Relaxed crystal structures

Ru3Ge (P63/mmc), relaxed in r2SCAN:
{"group": "P6_3/mmc", "cell": {"a": 2.796, "c": 16.347}, "sites": [["Ru", "2a", 0, 0, 0], ["Ru", "4f", "1/3", "2/3", 0.6309], ["Ge", "2c", "1/3", "2/3", 0.25]]}

Ru3Ge (Pnma), relaxed in r2SCAN:
{"group": "Pnma", "cell": {"a": 5.214, "b": 8.164, "c": 5.193}, "sites": [["Ru", "8d", 0.1892, 0.0109, 0.3036], ["Ru", "4c", -0.0167, 0.25, 0.9459], ["Ge", "4c", 0.9525, 0.25, 0.4585]]}

Ru3Ge (P21/m), relaxed in r2SCAN:
{"group": "P2_1/m", "cell": {"a": 5.373, "b": 4.267, "c": 47.61, "beta": 91.42}, "sites": [["Ru", "2e", 0.1684, 0.25, 0.0126], ["Ge", "2e", 0.668, 0.25, 0.0127], ["Ru", "2e", 0.505, 0.75, 0.0378], ["Ge", "2e", 0.0041, 0.75, 0.0379], ["Ru", "2e", 0.8414, 0.25, 0.0631], ["Ge", "2e", 0.339, 0.25, 0.0633], ["Ru", "2e", 0.1772, 0.75, 0.0883], ["Ge", "2e", 0.6747, 0.75, 0.0884], ["Ru", "2e", 0.5134, 0.25, 0.1134], ["Ge", "2e", 0.0111, 0.25, 0.1141], ["Ru", "2e", 0.8479, 0.75, 0.1383], ["Ge", "2e", 0.3482, 0.75, 0.1391], ["Ru", "2e", 0.1847, 0.25, 0.1638], ["Ge", "2e", 0.6767, 0.25, 0.1649], ["Ru", "2e", 0.5201, 0.75, 0.189], ["Ge", "2e", 0.0145, 0.75, 0.1884], ["Ru", "2e", 0.8513, 0.25, 0.2136], ["Ge", "2e", 0.3667, 0.25, 0.218], ["Ru", "2e", 0.1781, 0.75, 0.2366], ["Ge", "2e", 0.7043, 0.75, 0.2404], ["Ru", "2e", 0.1984, 0.25, 0.2705], ["Ru", "2e", 0.7008, 0.25, 0.2708], ["Ru", "2e", 0.4502, 0.75, 0.2867], ["Ru", "2e", 0.963, 0.75, 0.2875], ["Ru", "2e", 0.4576, 0.25, 0.319], ["Ru", "2e", 0.9611, 0.25, 0.3188], ["Ru", "2e", 0.2133, 0.75, 0.3356], ["Ru", "2e", 0.7126, 0.75, 0.3355], ["Ru", "2e", 0.2211, 0.25, 0.3687], ["Ru", "2e", 0.7214, 0.25, 0.3686], ["Ru", "2e", 0.4752, 0.75, 0.3852], ["Ru", "2e", 0.9748, 0.75, 0.3851], ["Ru", "2e", 0.4818, 0.25, 0.4179], ["Ru", "2e", 0.9822, 0.25, 0.4177], ["Ru", "2e", 0.2352, 0.75, 0.4344], ["Ru", "2e", 0.7359, 0.75, 0.4344], ["Ru", "2e", 0.2426, 0.25, 0.467], ["Ru", "2e", 0.7422, 0.25, 0.4671], ["Ru", "2e", 0.4958, 0.75, 0.4836], ["Ru", "2e", 0.9963, 0.75, 0.4835]]}

Ru3Ge (P21), relaxed in r2SCAN:
{"group": "P2_1", "cell": {"a": 5.008, "b": 4.722, "c": 47.055, "beta": 90.58}, "sites": [["Ru", "2a", 0.875, 0.127, 0.0136], ["Ge", "2a", 0.4213, 0.3456, 0.0171], ["Ru", "2a", 0.3773, 0.8752, 0.0379], ["Ge", "2a", 0.9229, 0.6567, 0.0344], ["Ru", "2a", 0.6323, 0.3753, 0.065], ["Ge", "2a", 0.0868, 0.1565, 0.0685], ["Ru", "2a", 0.1348, 0.6268, 0.0894], ["Ge", "2a", 0.5881, 0.8452, 0.086], ["Ru", "2a", 0.885, 0.1269, 0.1163], ["Ge", "2a", 0.4306, 0.3448, 0.1199], ["Ru", "2a", 0.3855, 0.8753, 0.1409], ["Ge", "2a", 0.9312, 0.6571, 0.1375], ["Ru", "2a", 0.6412, 0.3704, 0.1677], ["Ge", "2a", 0.0976, 0.1604, 0.1712], ["Ru", "2a", 0.1443, 0.632, 0.1927], ["Ge", "2a", 0.6095, 0.8386, 0.1891], ["Ru", "2a", 0.9024, 0.1351, 0.2194], ["Ge", "2a", 0.4268, 0.3302, 0.2218], ["Ru", "2a", 0.4527, 0.8477, 0.2436], ["Ge", "2a", 0.9668, 0.6703, 0.2445], ["Ru", "2a", 0.6263, 0.3495, 0.2699], ["Ru", "2a", 0.1208, 0.187, 0.2714], ["Ru", "2a", 0.7552, 0.8514, 0.2933], ["Ru", "2a", 0.265, 0.6767, 0.2932], ["Ru", "2a", 0.9106, 0.3515, 0.3183], ["Ru", "2a", 0.4076, 0.1852, 0.3186], ["Ru", "2a", 0.0523, 0.8506, 0.3422], ["Ru", "2a", 0.5528, 0.6834, 0.342], ["Ru", "2a", 0.2, 0.3522, 0.3665], ["Ru", "2a", 0.6986, 0.184, 0.3668], ["Ru", "2a", 0.3436, 0.8509, 0.3909], ["Ru", "2a", 0.8452, 0.6836, 0.3907], ["Ru", "2a", 0.4916, 0.3515, 0.4151], ["Ru", "2a", 0.9901, 0.1842, 0.4151], ["Ru", "2a", 0.6361, 0.8514, 0.4394], ["Ru", "2a", 0.137, 0.6842, 0.4393], ["Ru", "2a", 0.7822, 0.3513, 0.4635], ["Ru", "2a", 0.2812, 0.184, 0.4637], ["Ru", "2a", 0.9269, 0.8513, 0.4879], ["Ru", "2a", 0.4275, 0.6842, 0.4878]]}

Ru3Ge (P21), relaxed in r2SCAN:
{"group": "P2_1", "cell": {"a": 4.999, "b": 4.73, "c": 42.316, "beta": 88.87}, "sites": [["Ru", "2a", 0.8711, 0.1273, 0.0151], ["Ge", "2a", 0.4161, 0.3452, 0.019], ["Ru", "2a", 0.3663, 0.8754, 0.0422], ["Ge", "2a", 0.9129, 0.6574, 0.0383], ["Ru", "2a", 0.6141, 0.3753, 0.0723], ["Ge", "2a", 0.0679, 0.1578, 0.0762], ["Ru", "2a", 0.1099, 0.627, 0.0996], ["Ge", "2a", 0.5649, 0.8449, 0.0956], ["Ru", "2a", 0.8529, 0.1292, 0.1295], ["Ge", "2a", 0.3973, 0.3431, 0.1332], ["Ru", "2a", 0.3494, 0.8716, 0.1569], ["Ge", "2a", 0.8892, 0.6615, 0.1531], ["Ru", "2a", 0.5902, 0.3715, 0.1866], ["Ge", "2a", 0.0549, 0.1703, 0.1885], ["Ru", "2a", 0.0766, 0.6443, 0.2143], ["Ge", "2a", 0.5545, 0.8386, 0.2121], ["Ru", "2a", 0.8671, 0.1516, 0.2425], ["Ge", "2a", 0.3816, 0.3405, 0.2473], ["Ru", "2a", 0.2526, 0.8286, 0.2706], ["Ru", "2a", 0.766, 0.6584, 0.27], ["Ru", "2a", 0.1006, 0.3301, 0.2978], ["Ru", "2a", 0.6096, 0.1549, 0.2991], ["Ru", "2a", 0.9655, 0.8224, 0.324], ["Ru", "2a", 0.4615, 0.656, 0.3244], ["Ru", "2a", 0.8126, 0.3229, 0.3519], ["Ru", "2a", 0.3132, 0.1575, 0.3517], ["Ru", "2a", 0.6655, 0.8243, 0.3785], ["Ru", "2a", 0.1654, 0.6566, 0.3784], ["Ru", "2a", 0.5167, 0.3243, 0.4055], ["Ru", "2a", 0.017, 0.157, 0.4059], ["Ru", "2a", 0.3695, 0.824, 0.4325], ["Ru", "2a", 0.869, 0.6563, 0.4324], ["Ru", "2a", 0.2211, 0.3241, 0.4596], ["Ru", "2a", 0.7217, 0.1568, 0.4595], ["Ru", "2a", 0.0744, 0.8241, 0.4865], ["Ru", "2a", 0.5732, 0.6567, 0.4865]]}

Ru3Ge (I-4), relaxed in r2SCAN:
{"group": "I-4", "cell": {"a": 9.569, "c": 4.907}, "sites": [["Ru", "8g", 0.0926, 0.102, 0.1975], ["Ru", "8g", 0.3458, 0.0224, 0.9861], ["Ru", "8g", 0.1883, 0.2228, 0.7549], ["Ge", "8g", 0.2885, 0.0252, 0.4963]]}

Ru3Ge (P21), relaxed in r2SCAN:
{"group": "P2_1", "cell": {"a": 5.006, "b": 4.722, "c": 28.263, "beta": 92.48}, "sites": [["Ru", "2a", 0.0137, -0.0034, 0.2657], ["Ru", "2a", 0.0362, 0.3327, 0.1406], ["Ru", "2a", 0.0788, -0.001, 0.0201], ["Ru", "2a", 0.112, 0.0228, 0.4366], ["Ru", "2a", 0.1162, 0.3313, 0.8982], ["Ru", "2a", 0.1517, 0.018, 0.6079], ["Ru", "2a", 0.1674, 0.9977, 0.7782], ["Ru", "2a", 0.1868, 0.825, 0.183], ["Ru", "2a", 0.2294, 0.5, 0.0608], ["Ru", "2a", 0.2688, 0.8319, 0.9397], ["Ru", "2a", 0.3032, 0.4996, 0.8172], ["Ru", "2a", 0.3377, 0.3347, 0.2192], ["Ru", "2a", 0.3376, 0.78, 0.3504], ["Ru", "2a", 0.3795, 0.7746, 0.5223], ["Ru", "2a", 0.3849, -0.0015, 0.1011], ["Ru", "2a", 0.4238, 0.3314, 0.9796], ["Ru", "2a", 0.4302, 0.7825, 0.694], ["Ru", "2a", 0.4669, -0.0009, 0.8589], ["Ge", "2a", 0.0452, 0.4784, 0.3021], ["Ge", "2a", 0.0736, 0.4921, 0.4719], ["Ge", "2a", 0.1268, 0.4864, 0.6436], ["Ge", "2a", 0.3906, 0.3084, 0.3863], ["Ge", "2a", 0.4321, 0.3049, 0.5577], ["Ge", "2a", 0.501, 0.3175, 0.7359]]}
